Relaxed structures from a DFT study of an adlayer of CH3C on Si-terminated NbSi2(10-12)

They can include metastable forms and reference structures, such as a clean host or a free molecule. Learned potentials proposed many of the starting structures, and made any amorphous part.

A slab (C12H18Nb27Si60), relaxed in rev-vdW-DF2 with the first 45 atoms held:
117
Lattice="14.3393 0 0 -4.658 10.7008 0 0 0 25" pbc="T T F"
Si 10.837 1.617 6
Si 6.56 2.243 6.037
Si -0.275 5.184 6
Si 9.787 5.81 6.037
Si 2.952 8.751 6
Si -1.325 9.377 6.037
Si 13.782 0.504 6.487
Si 2.67 4.071 6.487
Si 5.897 7.638 6.487
Nb 8.364 0.541 6.881
Si 4.105 1.081 6.863
Nb 11.592 4.108 6.881
Si 7.332 4.648 6.863
Nb 0.479 7.674 6.881
Si 10.559 8.215 6.863
Nb 0.284 2.986 7.313
Nb 3.511 6.553 7.313
Nb 6.738 10.12 7.313
Nb 1.702 0.082 7.744
Nb 4.929 3.648 7.744
Nb 8.156 7.215 7.744
Si 9.119 3.031 7.763
Si -1.993 6.598 7.763
Si 1.234 10.165 7.763
Si 12.238 1.901 8.138
Si 1.126 5.468 8.138
Si 4.353 9.035 8.138
Si 6.803 2.023 8.588
Si 2.526 2.649 8.626
Si 10.03 5.59 8.588
Si 5.753 6.216 8.626
Si -1.082 9.157 8.588
Si 8.981 9.783 8.626
Si 9.748 0.911 9.076
Si -1.364 4.478 9.076
Si 1.863 8.045 9.076
Nb 4.331 0.947 9.47
Si 0.071 1.487 9.451
Nb 7.558 4.514 9.47
Si 3.298 5.054 9.451
Nb 10.785 8.081 9.47
Si 6.525 8.621 9.451
Nb 10.589 3.393 9.901
Nb -0.523 6.96 9.901
Nb 2.704 10.526 9.901
Nb 11.991 0.495 10.333
Si 5.087 3.43 10.338
Nb 0.881 4.06 10.328
Si 8.326 6.992 10.324
Nb 4.111 7.618 10.325
Si -2.822 10.566 10.307
Si 8.194 2.293 10.735
Si 11.427 5.878 10.729
Si 0.334 9.421 10.704
Si 12.851 3.055 11.171
Si 5.976 5.998 11.217
Si 1.742 6.608 11.187
Si 9.216 9.587 11.222
Si 4.966 10.166 11.182
Si 2.779 2.442 11.285
Si 5.691 1.296 11.664
Si 8.904 4.877 11.686
Si -2.2 8.461 11.698
Nb 0.32 1.409 12.062
Si 10.352 1.905 12.093
Nb 3.549 4.935 12.072
Si -0.776 5.519 12.096
Nb 6.791 8.527 12.052
Si 2.512 9.052 12.13
Nb 3.342 0.167 12.436
Nb 6.611 3.751 12.504
Nb 9.827 7.336 12.486
Si 12.354 0.479 12.934
Nb 7.933 0.888 12.918
Si 1.197 4.099 12.914
Nb 11.147 4.488 12.897
Si 4.477 7.615 12.926
Nb 0.088 8.044 12.856
Si 7.376 6.232 13.217
Si -3.747 9.805 13.248
Si 4.286 2.612 13.367
Si 12.935 2.774 13.637
Si 9.028 3.308 13.717
Si 1.896 6.404 13.677
Si 5.08 9.906 13.681
Si 0.896 10.564 13.726
Si -2.066 7.013 13.778
C 0.418 2.842 13.977
C 3.728 6.32 13.973
C 6.926 9.88 13.959
C 7.414 2.517 14.235
C 10.685 6.167 14.214
C 4.17 1.059 14.372
H 5.321 5.768 15.343
H 8.51 9.274 15.316
C 7.432 9.51 15.346
C 0.875 2.64 15.413
C 4.238 5.977 15.365
H 1.97 2.705 15.494
H 9.113 5.794 15.647
C 10.138 6.205 15.631
C 6.979 2.644 15.684
H 6.916 8.617 15.738
H 2.561 0.52 15.762
C 3.637 0.751 15.764
H 0.568 1.656 15.804
H 6.018 2.122 15.818
H 3.741 5.077 15.765
H 6.834 3.693 15.998
H 10.089 7.231 16.037
H 0.45 3.409 16.082
H 4.068 6.801 16.081
H 7.285 10.331 16.07
H -0.515 10.565 16.186
H 10.743 5.594 16.322
H 7.705 2.181 16.372
H 3.798 1.584 16.471

A slab (C12H18Nb27Si60), relaxed in rev-vdW-DF2 with the first 45 atoms held:
117
Lattice="14.3393 0 0 -4.658 10.7008 0 0 0 25" pbc="T T F"
Si 10.837 1.617 6
Si 6.56 2.243 6.037
Si -0.275 5.184 6
Si 9.787 5.81 6.037
Si 2.952 8.751 6
Si -1.325 9.377 6.037
Si 13.782 0.504 6.487
Si 2.67 4.071 6.487
Si 5.897 7.638 6.487
Nb 8.364 0.541 6.881
Si 4.105 1.081 6.863
Nb 11.592 4.108 6.881
Si 7.332 4.648 6.863
Nb 0.479 7.674 6.881
Si 10.559 8.215 6.863
Nb 0.284 2.986 7.313
Nb 3.511 6.553 7.313
Nb 6.738 10.12 7.313
Nb 1.702 0.082 7.744
Nb 4.929 3.648 7.744
Nb 8.156 7.215 7.744
Si 9.119 3.031 7.763
Si -1.993 6.598 7.763
Si 1.234 10.165 7.763
Si 12.238 1.901 8.138
Si 1.126 5.468 8.138
Si 4.353 9.035 8.138
Si 6.803 2.023 8.588
Si 2.526 2.649 8.626
Si 10.03 5.59 8.588
Si 5.753 6.216 8.626
Si -1.082 9.157 8.588
Si 8.981 9.783 8.626
Si 9.748 0.911 9.076
Si -1.364 4.478 9.076
Si 1.863 8.045 9.076
Nb 4.331 0.947 9.47
Si 0.071 1.487 9.451
Nb 7.558 4.514 9.47
Si 3.298 5.054 9.451
Nb 10.785 8.081 9.47
Si 6.525 8.621 9.451
Nb 10.589 3.393 9.901
Nb -0.523 6.96 9.901
Nb 2.704 10.526 9.901
Nb 11.992 0.49 10.333
Si 5.106 3.424 10.345
Nb 0.883 4.055 10.326
Si 8.331 6.99 10.331
Nb 4.118 7.634 10.313
Si -2.788 10.561 10.331
Si 8.207 2.288 10.709
Si 11.434 5.869 10.731
Si 0.318 9.432 10.724
Si 1.752 6.586 11.136
Si 2.769 2.443 11.224
Si 12.856 3.047 11.177
Si 5.989 6 11.186
Si 9.19 9.566 11.223
Si 4.958 10.162 11.171
Si 5.662 1.31 11.694
Si 8.907 4.85 11.691
Si -2.204 8.429 11.688
Nb 0.323 1.398 12.061
Si 10.352 1.92 12.098
Nb 3.6 4.938 12.063
Si -0.714 5.506 12.136
Nb 6.758 8.514 12.051
Si 2.484 9.035 12.105
Nb 3.378 0.158 12.511
Nb 9.828 7.318 12.493
Nb 6.545 3.764 12.561
Si 12.3 0.468 12.95
Nb 7.923 0.918 12.883
Si 1.259 4.08 12.931
Nb 11.168 4.471 12.898
Nb 0.066 8.028 12.879
Si 4.335 7.521 12.959
Si 7.394 6.249 13.192
Si -3.736 9.804 13.213
Si 4.061 2.536 13.361
Si 2.054 6.509 13.583
Si 12.974 2.767 13.658
Si 9.026 3.338 13.724
Si -2.088 6.897 13.74
Si 4.982 9.805 13.659
Si 1.166 10.404 13.729
C 4.815 4.158 13.848
C 0.487 2.77 13.957
C 6.845 9.841 13.951
C 10.655 6.121 14.235
C -0.461 9.682 14.237
C 7.507 2.504 14.292
C 4.662 4.743 15.236
H 2.036 2.135 15.344
H 5.055 5.777 15.25
H 8.454 9.267 15.295
C 7.368 9.464 15.33
C 0.965 2.401 15.356
H 3.607 4.791 15.561
H 9.066 5.738 15.648
C 10.084 6.17 15.638
C 7.06 2.392 15.732
H 6.884 8.546 15.705
H -1.989 9.335 15.721
C -0.965 9.747 15.666
H 0.42 1.527 15.751
H 5.994 2.108 15.78
H 3.647 0.081 16.049
H 5.219 4.178 15.999
H 10.004 7.201 16.028
H 0.832 3.233 16.069
H 7.194 10.265 16.071
H 7.623 1.609 16.266
H 7.187 3.333 16.294
H 10.693 5.586 16.349
H -0.337 9.155 16.352

A slab (C14H21Nb27Si60), relaxed in rev-vdW-DF2 with the first 45 atoms held:
122
Lattice="14.3393 0 0 -4.658 10.7008 0 0 0 25" pbc="T T F"
Si 10.837 1.617 6
Si 6.56 2.243 6.037
Si -0.275 5.184 6
Si 9.787 5.81 6.037
Si 2.952 8.751 6
Si -1.325 9.377 6.037
Si 13.782 0.504 6.487
Si 2.67 4.071 6.487
Si 5.897 7.638 6.487
Nb 8.364 0.541 6.881
Si 4.105 1.081 6.863
Nb 11.592 4.108 6.881
Si 7.332 4.648 6.863
Nb 0.479 7.674 6.881
Si 10.559 8.215 6.863
Nb 0.284 2.986 7.313
Nb 3.511 6.553 7.313
Nb 6.738 10.12 7.313
Nb 1.702 0.082 7.744
Nb 4.929 3.648 7.744
Nb 8.156 7.215 7.744
Si 9.119 3.031 7.763
Si -1.993 6.598 7.763
Si 1.234 10.165 7.763
Si 12.238 1.901 8.138
Si 1.126 5.468 8.138
Si 4.353 9.035 8.138
Si 6.803 2.023 8.588
Si 2.526 2.649 8.626
Si 10.03 5.59 8.588
Si 5.753 6.216 8.626
Si -1.082 9.157 8.588
Si 8.981 9.783 8.626
Si 9.748 0.911 9.076
Si -1.364 4.478 9.076
Si 1.863 8.045 9.076
Nb 4.331 0.947 9.47
Si 0.071 1.487 9.451
Nb 7.558 4.514 9.47
Si 3.298 5.054 9.451
Nb 10.785 8.081 9.47
Si 6.525 8.621 9.451
Nb 10.589 3.393 9.901
Nb -0.523 6.96 9.901
Nb 2.704 10.526 9.901
Nb 11.993 0.5 10.332
Si 5.092 3.456 10.327
Nb 0.877 4.061 10.326
Si 8.334 6.989 10.322
Nb 4.116 7.616 10.349
Si -2.837 10.562 10.289
Si 8.209 2.3 10.742
Si 11.436 5.881 10.73
Si 0.336 9.426 10.715
Si 12.847 3.063 11.172
Si 6.002 5.999 11.214
Si 1.736 6.625 11.211
Si 9.223 9.589 11.217
Si 4.985 10.159 11.166
Si 2.767 2.462 11.253
Si 5.698 1.351 11.632
Si 8.91 4.875 11.69
Si -2.186 8.469 11.704
Nb 6.818 8.516 12.045
Nb 0.318 1.416 12.061
Si 10.347 1.915 12.095
Nb 3.552 4.931 12.061
Si -0.763 5.535 12.105
Si 2.544 8.969 12.09
Nb 3.298 0.198 12.347
Nb 6.616 3.757 12.492
Nb 9.837 7.337 12.486
Si 12.368 0.492 12.932
Nb 7.928 0.856 12.906
Si 1.191 4.077 12.903
Nb 11.155 4.501 12.904
Nb 0.129 8.073 12.897
Si 4.57 7.531 12.958
Si 7.377 6.228 13.242
Si -3.725 9.811 13.248
Si 4.241 2.663 13.352
Si 5.388 0.095 13.643
Si 12.928 2.772 13.639
Si 9.018 3.307 13.71
Si 1.894 6.298 13.684
Si 5.149 9.87 13.652
Si -2.044 7.01 13.768
C 1.981 9.485 13.861
C 6.983 9.867 13.947
C 0.413 2.834 13.978
C 3.727 6.277 13.995
C 7.404 2.497 14.216
C 10.694 6.188 14.217
C 4.129 1.16 14.446
H 5.319 5.578 15.301
H 3.399 8.592 15.282
C 2.434 9.123 15.274
H 8.562 9.261 15.305
C 7.484 9.503 15.336
C 0.848 2.682 15.426
C 4.25 5.848 15.359
H 1.939 2.778 15.527
C 10.172 6.223 15.643
C 7.004 2.576 15.681
H 3.71 4.964 15.738
H 9.15 5.805 15.673
H 6.963 8.614 15.733
H 2.518 0.614 15.822
C 3.588 0.863 15.835
H 0.556 1.703 15.841
H 5.996 2.152 15.813
H 1.692 8.482 15.777
H 2.563 10.028 15.889
H 10.119 7.25 16.047
H 0.392 3.461 16.064
H 6.972 3.616 16.051
H 4.15 6.647 16.117
H 7.345 10.328 16.056
H 7.693 2.011 16.333
H 10.792 5.62 16.327
H -0.554 10.697 16.281
H 3.724 1.711 16.528

A slab (C14H21Nb27Si60), relaxed in rev-vdW-DF2 with the first 45 atoms held:
122
Lattice="14.3393 0 0 -4.658 10.7008 0 0 0 25" pbc="T T F"
Si 10.837 1.617 6
Si 6.56 2.243 6.037
Si -0.275 5.184 6
Si 9.787 5.81 6.037
Si 2.952 8.751 6
Si -1.325 9.377 6.037
Si 13.782 0.504 6.487
Si 2.67 4.071 6.487
Si 5.897 7.638 6.487
Nb 8.364 0.541 6.881
Si 4.105 1.081 6.863
Nb 11.592 4.108 6.881
Si 7.332 4.648 6.863
Nb 0.479 7.674 6.881
Si 10.559 8.215 6.863
Nb 0.284 2.986 7.313
Nb 3.511 6.553 7.313
Nb 6.738 10.12 7.313
Nb 1.702 0.082 7.744
Nb 4.929 3.648 7.744
Nb 8.156 7.215 7.744
Si 9.119 3.031 7.763
Si -1.993 6.598 7.763
Si 1.234 10.165 7.763
Si 12.238 1.901 8.138
Si 1.126 5.468 8.138
Si 4.353 9.035 8.138
Si 6.803 2.023 8.588
Si 2.526 2.649 8.626
Si 10.03 5.59 8.588
Si 5.753 6.216 8.626
Si -1.082 9.157 8.588
Si 8.981 9.783 8.626
Si 9.748 0.911 9.076
Si -1.364 4.478 9.076
Si 1.863 8.045 9.076
Nb 4.331 0.947 9.47
Si 0.071 1.487 9.451
Nb 7.558 4.514 9.47
Si 3.298 5.054 9.451
Nb 10.785 8.081 9.47
Si 6.525 8.621 9.451
Nb 10.589 3.393 9.901
Nb -0.523 6.96 9.901
Nb 2.704 10.526 9.901
Nb 11.998 0.503 10.343
Si 5.09 3.44 10.327
Nb 0.88 4.065 10.326
Si 8.32 6.992 10.328
Si -2.829 10.563 10.294
Nb 4.116 7.629 10.359
Si 8.207 2.301 10.745
Si 11.431 5.879 10.729
Si 0.297 9.432 10.7
Si 4.988 10.135 11.085
Si 12.855 3.059 11.171
Si 5.976 6.002 11.203
Si 1.751 6.607 11.193
Si 9.224 9.582 11.207
Si 2.779 2.445 11.261
Si 5.677 1.314 11.665
Si 8.905 4.877 11.682
Si -2.203 8.464 11.703
Nb 6.805 8.513 12.03
Nb 0.338 1.421 12.061
Si 10.37 1.926 12.107
Nb 3.549 4.919 12.062
Si -0.778 5.526 12.092
Si 2.512 8.997 12.237
Nb 3.302 0.177 12.407
Nb 6.593 3.763 12.502
Nb 9.835 7.333 12.491
Nb 7.917 0.892 12.926
Si 1.197 4.109 12.909
Nb 11.146 4.494 12.901
Nb 0.099 8.039 12.851
Si 12.47 0.451 12.951
Si 4.532 7.662 13.031
Si 7.368 6.248 13.214
Si -3.781 9.813 13.259
Si 4.251 2.616 13.355
Si 5.261 10.142 13.473
Si 12.936 2.777 13.636
Si 9.012 3.337 13.715
Si 1.933 6.391 13.684
Si 0.809 10.593 13.677
Si -2.049 7.02 13.784
C 3.627 9.359 13.863
C 0.418 2.863 13.979
C 3.772 6.258 13.958
C 6.985 9.883 13.987
C 7.388 2.549 14.207
C 10.706 6.18 14.223
C 4.119 1.073 14.372
H 5.369 5.544 15.251
C 4.282 5.734 15.298
H 2.146 8.705 15.34
C 3.136 9.192 15.296
C 0.865 2.685 15.42
H 8.461 9.174 15.393
C 7.401 9.481 15.389
H 1.959 2.754 15.51
H 3.802 4.775 15.564
C 10.159 6.215 15.64
C 6.969 2.59 15.668
H 9.133 5.804 15.655
H 2.506 0.559 15.762
C 3.586 0.767 15.762
H 0.556 1.707 15.826
H 5.97 2.138 15.773
H 6.812 8.622 15.753
H 3.051 10.159 15.818
H 3.839 8.57 15.876
H 10.109 7.24 16.049
H 0.433 3.466 16.071
H 6.913 3.622 16.057
H 4.099 6.434 16.133
H 7.287 10.308 16.111
H -0.584 10.566 16.172
H 7.66 2.028 16.319
H 10.765 5.604 16.331
H 3.768 1.589 16.477

A slab (C14H21Nb27Si60), relaxed in rev-vdW-DF2 with the first 45 atoms held:
122
Lattice="14.3393 0 0 -4.658 10.7008 0 0 0 25" pbc="T T F"
Si 10.837 1.617 6
Si 6.56 2.243 6.037
Si -0.275 5.184 6
Si 9.787 5.81 6.037
Si 2.952 8.751 6
Si -1.325 9.377 6.037
Si 13.782 0.504 6.487
Si 2.67 4.071 6.487
Si 5.897 7.638 6.487
Nb 8.364 0.541 6.881
Si 4.105 1.081 6.863
Nb 11.592 4.108 6.881
Si 7.332 4.648 6.863
Nb 0.479 7.674 6.881
Si 10.559 8.215 6.863
Nb 0.284 2.986 7.313
Nb 3.511 6.553 7.313
Nb 6.738 10.12 7.313
Nb 1.702 0.082 7.744
Nb 4.929 3.648 7.744
Nb 8.156 7.215 7.744
Si 9.119 3.031 7.763
Si -1.993 6.598 7.763
Si 1.234 10.165 7.763
Si 12.238 1.901 8.138
Si 1.126 5.468 8.138
Si 4.353 9.035 8.138
Si 6.803 2.023 8.588
Si 2.526 2.649 8.626
Si 10.03 5.59 8.588
Si 5.753 6.216 8.626
Si -1.082 9.157 8.588
Si 8.981 9.783 8.626
Si 9.748 0.911 9.076
Si -1.364 4.478 9.076
Si 1.863 8.045 9.076
Nb 4.331 0.947 9.47
Si 0.071 1.487 9.451
Nb 7.558 4.514 9.47
Si 3.298 5.054 9.451
Nb 10.785 8.081 9.47
Si 6.525 8.621 9.451
Nb 10.589 3.393 9.901
Nb -0.523 6.96 9.901
Nb 2.704 10.526 9.901
Nb 11.999 0.503 10.344
Si 5.1 3.442 10.315
Nb 0.878 4.068 10.328
Si 8.321 6.989 10.329
Si -2.796 10.552 10.31
Nb 4.115 7.635 10.357
Si 8.211 2.297 10.748
Si 11.429 5.867 10.732
Si 0.289 9.442 10.728
Si 4.986 10.141 11.084
Si 2.756 2.454 11.193
Si 12.857 3.053 11.182
Si 5.978 6.004 11.197
Si 1.747 6.613 11.175
Si 9.216 9.569 11.198
Si 5.65 1.341 11.669
Si 8.9 4.869 11.69
Si -2.218 8.44 11.702
Nb 6.797 8.513 12.031
Nb 0.351 1.41 12.051
Si 10.374 1.946 12.117
Nb 3.549 4.956 12.052
Si -0.754 5.511 12.106
Si 2.489 9.046 12.236
Nb 3.316 0.208 12.463
Nb 6.581 3.762 12.499
Nb 9.834 7.318 12.506
Si 12.477 0.457 12.949
Nb 7.893 0.892 12.925
Si 1.222 4.086 12.935
Nb 11.156 4.468 12.902
Nb 0.052 8.065 12.922
Si 4.515 7.682 13.03
Si 4.124 2.676 13.21
Si 7.356 6.255 13.213
Si -3.775 9.81 13.238
Si 5.267 10.168 13.47
Si 12.968 2.766 13.669
Si 8.998 3.33 13.744
Si 1.887 6.358 13.669
Si -2.081 6.865 13.747
Si 0.949 10.576 13.676
C 3.744 6.267 13.93
C 3.655 9.355 13.881
C 0.473 2.773 13.958
C 6.987 9.889 13.982
C 7.391 2.571 14.234
C 10.632 6.14 14.238
C -0.577 9.693 14.231
H 5.325 5.544 15.23
H 2.073 2.207 15.311
C 0.988 2.413 15.343
C 4.238 5.736 15.273
C 3.176 9.159 15.318
H 2.22 8.61 15.368
H 8.457 9.176 15.39
C 7.4 9.491 15.386
H 3.756 4.776 15.527
H 5.786 2.208 15.638
C 6.821 2.596 15.64
C -1.147 9.737 15.632
H 0.497 1.505 15.732
H 9.066 5.758 15.674
C 10.083 6.19 15.651
H -2.118 9.21 15.662
H 6.805 8.64 15.756
H 3.039 10.118 15.841
H 3.916 8.576 15.891
H 3.335 0.067 15.989
H 10.008 7.222 16.038
H 0.822 3.227 16.07
H 6.789 3.616 16.062
H 4.053 6.433 16.108
H 7.294 10.324 16.103
H 7.405 1.968 16.335
H 10.702 5.608 16.355
H -0.486 9.234 16.36

A slab (C14H21Nb27Si60), relaxed in rev-vdW-DF2 with the first 45 atoms held:
122
Lattice="14.3393 0 0 -4.658 10.7008 0 0 0 25" pbc="T T F"
Si 10.837 1.617 6
Si 6.56 2.243 6.037
Si -0.275 5.184 6
Si 9.787 5.81 6.037
Si 2.952 8.751 6
Si -1.325 9.377 6.037
Si 13.782 0.504 6.487
Si 2.67 4.071 6.487
Si 5.897 7.638 6.487
Nb 8.364 0.541 6.881
Si 4.105 1.081 6.863
Nb 11.592 4.108 6.881
Si 7.332 4.648 6.863
Nb 0.479 7.674 6.881
Si 10.559 8.215 6.863
Nb 0.284 2.986 7.313
Nb 3.511 6.553 7.313
Nb 6.738 10.12 7.313
Nb 1.702 0.082 7.744
Nb 4.929 3.648 7.744
Nb 8.156 7.215 7.744
Si 9.119 3.031 7.763
Si -1.993 6.598 7.763
Si 1.234 10.165 7.763
Si 12.238 1.901 8.138
Si 1.126 5.468 8.138
Si 4.353 9.035 8.138
Si 6.803 2.023 8.588
Si 2.526 2.649 8.626
Si 10.03 5.59 8.588
Si 5.753 6.216 8.626
Si -1.082 9.157 8.588
Si 8.981 9.783 8.626
Si 9.748 0.911 9.076
Si -1.364 4.478 9.076
Si 1.863 8.045 9.076
Nb 4.331 0.947 9.47
Si 0.071 1.487 9.451
Nb 7.558 4.514 9.47
Si 3.298 5.054 9.451
Nb 10.785 8.081 9.47
Si 6.525 8.621 9.451
Nb 10.589 3.393 9.901
Nb -0.523 6.96 9.901
Nb 2.704 10.526 9.901
Nb 11.991 0.493 10.33
Si 5.104 3.43 10.348
Nb 0.877 4.037 10.307
Si 8.333 6.992 10.329
Nb 4.127 7.627 10.341
Si -2.794 10.556 10.324
Si 8.222 2.299 10.686
Si 11.434 5.878 10.734
Si 0.301 9.45 10.732
Si 6.023 5.977 11.123
Si 2.77 2.43 11.201
Si 12.85 3.034 11.172
Si 1.772 6.636 11.159
Si 9.211 9.569 11.202
Si 4.939 10.123 11.173
Si 5.64 1.316 11.678
Si 8.898 4.867 11.692
Si -2.214 8.435 11.689
Nb 6.805 8.532 12.029
Nb 0.315 1.377 12.056
Si 10.343 1.954 12.095
Nb 3.567 4.922 12.084
Si -0.671 5.512 12.149
Si 2.626 8.933 12.383
Nb 3.359 0.159 12.501
Nb 9.82 7.32 12.495
Nb 6.532 3.783 12.566
Si 12.324 0.45 12.937
Nb 7.91 1.021 12.864
Si 1.232 3.942 12.881
Nb 11.172 4.485 12.895
Nb 0.055 8.037 12.886
Si 4.68 7.198 13.017
Si 7.257 6.288 13.249
Si -3.794 9.791 13.239
Si 4.002 2.523 13.368
Si 1.779 6.248 13.557
Si 5.015 9.992 13.629
Si 12.943 2.745 13.657
Si 9.01 3.39 13.725
Si -2.088 6.902 13.736
Si 1.119 10.438 13.664
C 4.791 4.113 13.87
C 0.45 2.693 13.964
C 3.861 8.543 14.014
C 6.839 9.852 13.953
C 10.652 6.142 14.232
C -0.49 9.708 14.234
C 7.532 2.501 14.334
C 4.622 4.657 15.276
H 5.033 5.684 15.335
H 8.407 9.216 15.315
C 7.33 9.456 15.338
H 1.998 2.071 15.357
C 0.928 2.346 15.366
C 3.303 8.464 15.417
H 3.562 4.713 15.58
H 9.058 5.764 15.64
C 10.078 6.189 15.634
H 2.738 7.532 15.593
H 2.616 9.305 15.636
H 6.808 8.556 15.705
H -1.988 9.34 15.741
C -0.968 9.761 15.67
H 0.376 1.482 15.773
H 6.047 2.071 15.837
C 7.093 2.423 15.776
H 5.152 4.06 16.032
H 10.005 7.22 16.024
H 3.642 0.094 16.059
H 0.802 3.19 16.067
H 7.179 10.262 16.078
H 4.117 8.509 16.161
H 7.705 1.695 16.333
H 7.161 3.389 16.305
H 10.682 5.6 16.345
H -0.324 9.172 16.345

A slab (C16H24Nb27Si60), relaxed in rev-vdW-DF2 with the first 45 atoms held:
127
Lattice="14.3393 0 0 -4.658 10.7008 0 0 0 25" pbc="T T F"
Si 10.837 1.617 6
Si 6.56 2.243 6.037
Si -0.275 5.184 6
Si 9.787 5.81 6.037
Si 2.952 8.751 6
Si -1.325 9.377 6.037
Si 13.782 0.504 6.487
Si 2.67 4.071 6.487
Si 5.897 7.638 6.487
Nb 8.364 0.541 6.881
Si 4.105 1.081 6.863
Nb 11.592 4.108 6.881
Si 7.332 4.648 6.863
Nb 0.479 7.674 6.881
Si 10.559 8.215 6.863
Nb 0.284 2.986 7.313
Nb 3.511 6.553 7.313
Nb 6.738 10.12 7.313
Nb 1.702 0.082 7.744
Nb 4.929 3.648 7.744
Nb 8.156 7.215 7.744
Si 9.119 3.031 7.763
Si -1.993 6.598 7.763
Si 1.234 10.165 7.763
Si 12.238 1.901 8.138
Si 1.126 5.468 8.138
Si 4.353 9.035 8.138
Si 6.803 2.023 8.588
Si 2.526 2.649 8.626
Si 10.03 5.59 8.588
Si 5.753 6.216 8.626
Si -1.082 9.157 8.588
Si 8.981 9.783 8.626
Si 9.748 0.911 9.076
Si -1.364 4.478 9.076
Si 1.863 8.045 9.076
Nb 4.331 0.947 9.47
Si 0.071 1.487 9.451
Nb 7.558 4.514 9.47
Si 3.298 5.054 9.451
Nb 10.785 8.081 9.47
Si 6.525 8.621 9.451
Nb 10.589 3.393 9.901
Nb -0.523 6.96 9.901
Nb 2.704 10.526 9.901
Nb 11.992 0.5 10.334
Si 5.095 3.459 10.324
Nb 0.888 4.053 10.326
Si 8.331 6.99 10.32
Si -2.829 10.573 10.289
Nb 4.11 7.625 10.353
Si 8.212 2.303 10.741
Si 11.437 5.865 10.725
Si 0.329 9.444 10.717
Si 12.846 3.062 11.177
Si 5.997 6.005 11.214
Si 1.751 6.595 11.182
Si 9.222 9.594 11.211
Si 4.981 10.162 11.162
Si 2.775 2.461 11.256
Si 5.698 1.35 11.63
Si 8.909 4.875 11.683
Si -2.182 8.472 11.673
Nb 6.813 8.518 12.044
Nb 0.316 1.415 12.064
Si 10.358 1.919 12.098
Nb 3.557 4.929 12.054
Si -0.76 5.529 12.11
Si 2.509 8.966 12.113
Nb 3.287 0.211 12.382
Nb 6.618 3.764 12.487
Nb 9.822 7.342 12.486
Si 12.372 0.487 12.936
Nb 7.929 0.862 12.903
Si 1.182 4.099 12.93
Nb 11.158 4.498 12.915
Si 4.55 7.539 12.964
Nb 0.081 8.077 12.966
Si 7.374 6.237 13.237
Si 4.255 2.684 13.347
Si -3.766 9.819 13.255
Si 12.931 2.77 13.644
Si 5.144 9.875 13.641
Si 5.425 0.141 13.658
Si 9.006 3.299 13.691
Si 1.875 6.286 13.654
Si -2.15 6.941 13.695
C 2.006 9.525 13.891
C 0.419 2.809 13.97
C 3.702 6.276 13.992
C 6.973 9.867 13.951
C 7.394 2.507 14.22
C 10.588 6.148 14.225
C 4.122 1.169 14.438
C -0.931 7.907 14.738
H 5.285 5.56 15.297
H 3.488 8.714 15.294
C 2.47 9.137 15.291
H 8.545 9.261 15.315
C 7.467 9.501 15.341
C 0.859 2.636 15.414
C 4.22 5.844 15.356
H 1.948 2.742 15.509
C 7.003 2.587 15.687
H 3.667 4.968 15.737
H 9.085 5.814 15.724
C 10.105 6.232 15.659
H 1.796 8.393 15.743
H 6.944 8.612 15.735
H 0.581 1.645 15.811
H 5.981 2.198 15.825
H 2.605 0.54 15.89
C 3.631 0.937 15.86
H 10.052 7.272 16.029
H 2.497 10.018 15.954
H 0.4 3.398 16.069
H 7.008 3.625 16.063
H 4.131 6.646 16.112
H 7.324 10.326 16.062
C -1.051 8.035 16.216
H 7.675 1.994 16.331
H 4.269 0.205 16.38
H 10.74 5.652 16.351
H 3.65 1.857 16.467
H -1.98 8.556 16.513
H -1.084 7.041 16.701
H -0.205 8.589 16.656
